Relaxed structures from a DFT study of a free-standing (201) film of 5 cation layers cut from antipolar orthorhombic (Pbca) HfO2; indexed on a 10.0 × 5.2 × 5.0 Å cell, bare

They can include metastable forms, forms that only their symmetry keeps from distorting, and reference structures, such as a clean host or a free molecule. Many lattices were held, and may come from another functional. Learned potentials proposed many of the starting structures, and made any amorphous part.

A film (20 Hf and 40 O atoms), relaxed in r2SCAN+rVV10:
60
Lattice="5.2154 0 0 0 14.1844 0 0 0 22.6" pbc="T T F"
O 2.895 12.604 6.977
O 3.715 9.16 7.53
O 3.811 2.049 7.557
O 1.283 8.94 7.576
Hf 2.832 0.172 7.847
Hf 2.411 10.825 7.824
O 0.524 11.543 7.801
O 1.327 1.746 7.909
O 1.767 5.444 7.978
Hf 2.447 3.446 8.073
O 4.327 6.484 8.095
Hf 2.595 7.495 8.218
O 4.579 14.143 8.81
Hf 5.104 9.243 9.016
O 3.98 3.881 9.332
Hf 5.055 1.932 9.434
Hf 0.175 5.513 9.424
O 3.838 10.959 9.407
O 1.939 13.624 9.453
Hf 0.189 12.444 9.552
O 1.28 3.546 9.719
O 1.057 7.471 9.793
O 1.413 10.506 9.77
O 3.446 8.249 9.958
O 3.186 1.739 10.416
O 3.935 5.832 10.974
O 0.53 1.033 11.148
O 3.909 12.787 11.125
Hf 2.824 3.771 11.305
O 1.353 5.473 11.321
Hf 2.827 10.815 11.275
Hf 2.358 0.193 11.417
Hf 2.465 7.294 11.48
O 1.269 12.398 11.485
O 4.62 9.969 11.762
O 4.746 3.427 11.932
O 1.961 9.201 12.252
O 2.068 2.545 12.738
Hf 5.048 5.478 12.783
Hf 5.026 12.692 12.847
O 3.869 0.299 13.129
O 3.924 7.382 13.126
O 3.108 4.852 13.155
O 3.246 11.625 13.239
Hf 0.133 2.039 13.324
O 1.17 7.109 13.338
O 1.222 0.02 13.402
Hf 0.1 9.121 13.428
O 0.626 11.207 14.006
O 0.509 4.231 14.181
Hf 2.412 3.859 14.714
Hf 2.616 7.535 14.731
Hf 2.631 0.533 14.776
O 3.828 2.275 14.806
O 3.805 9.343 14.851
Hf 2.437 10.976 14.87
O 1.312 1.966 15.171
O 1.363 9.055 15.163
O 2.672 5.744 15.594
O 2.706 12.858 15.623

A film (20 Hf and 40 O atoms), relaxed in r2SCAN+rVV10:
60
Lattice="5.2154 0 0 0 14.1844 0 0 0 22.6" pbc="T T F"
O 2.515 5.268 6.98
O 2.514 12.361 6.98
O 3.89 1.975 7.447
O 3.89 9.067 7.447
Hf 2.793 0.057 7.754
O 1.42 1.684 7.772
Hf 2.793 7.149 7.754
O 1.42 8.776 7.772
Hf 2.609 3.459 7.877
Hf 2.609 10.552 7.877
O 4.653 6.89 8.468
O 4.653 13.982 8.468
Hf 5.113 1.917 9.203
O 4.062 3.925 9.218
Hf 5.113 9.009 9.203
O 4.062 11.018 9.218
O 2.059 6.44 9.386
O 2.059 13.532 9.386
O 1.338 3.659 9.483
O 1.338 10.751 9.483
Hf 0.206 5.528 9.739
Hf 0.206 12.62 9.739
O 3.213 1.702 10.181
O 3.213 8.794 10.181
O 0.483 0.708 10.743
O 0.483 7.8 10.742
O 3.897 5.73 11.09
O 3.897 12.822 11.09
Hf 2.852 3.674 11.235
Hf 2.852 10.766 11.235
Hf 2.364 0.281 11.365
Hf 2.365 7.373 11.365
O 1.32 5.317 11.509
O 1.32 12.409 11.509
O 4.734 3.248 11.857
O 4.734 10.34 11.857
O 2.004 2.253 12.419
O 2.004 9.345 12.419
Hf 5.011 5.519 12.861
Hf 5.011 12.611 12.861
O 3.879 0.296 13.117
O 3.879 7.388 13.117
O 3.158 4.608 13.214
O 3.158 11.7 13.214
O 1.156 0.029 13.382
Hf 0.104 2.038 13.397
O 1.156 7.122 13.382
Hf 0.104 9.13 13.397
O 0.564 4.157 14.132
O 0.564 11.249 14.132
Hf 2.608 0.495 14.723
Hf 2.608 7.588 14.723
O 3.797 2.271 14.828
Hf 2.424 3.898 14.846
O 3.797 9.363 14.828
Hf 2.424 10.99 14.846
O 1.328 1.98 15.153
O 1.328 9.072 15.153
O 2.703 5.779 15.62
O 2.703 12.871 15.62
